Relaxed structures: BaAl2Po4

In BaAl2Po4, a fraction x of the Al atoms was replaced by Ga. Every composition used one cell of 7 atoms with 2 of these sites, and the atoms and the lattice relaxed.

BaAl2Po4 (I422), relaxed in r2SCAN+rVV10:
{"group": "I422", "cell": {"a": 8.747, "c": 6.871}, "sites": [["Al", "4c", 0, 0.5, 0], ["Ba", "2a", 0, 0, 0], ["Po", "8j", 0.172, 0.328, 0.75]]}

BaAl2Po4 (I422), relaxed in HSE06:
{"group": "I422", "cell": {"a": 8.832, "c": 6.876}, "sites": [["Al", "4c", 0, 0.5, 0], ["Ba", "2a", 0, 0, 0], ["Po", "8j", 0.1698, 0.3302, 0.75]]}

BaAlGaPo4 (I222), relaxed in PBEsol:
{"group": "I222", "cell": {"a": 6.815, "b": 8.59, "c": 8.645}, "sites": [["Al", "2c", 0, 0, 0.5], ["Ba", "2a", 0, 0, 0], ["Ga", "2d", 0, 0.5, 0], ["Po", "8k", 0.249, 0.177, 0.6762]]}

BaAlGaPo4 (I222), relaxed in r2SCAN+rVV10:
{"group": "I222", "cell": {"a": 6.88, "b": 8.683, "c": 8.742}, "sites": [["Al", "2c", 0, 0, 0.5], ["Ba", "2a", 0, 0, 0], ["Ga", "2d", 0, 0.5, 0], ["Po", "8k", 0.2492, 0.1734, 0.6725]]}

BaGa2Po4 (I422), relaxed in PBEsol:
{"group": "I422", "cell": {"a": 8.606, "c": 6.775}, "sites": [["Ba", "2a", 0, 0, 0], ["Ga", "4c", 0, 0.5, 0], ["Po", "8j", 0.1783, 0.3217, 0.75]]}

BaGa2Po4 (I422), relaxed in HSE06:
{"group": "I422", "cell": {"a": 8.783, "c": 6.909}, "sites": [["Ba", "2a", 0, 0, 0], ["Ga", "4c", 0, 0.5, 0], ["Po", "8j", 0.1715, 0.3285, 0.75]]}
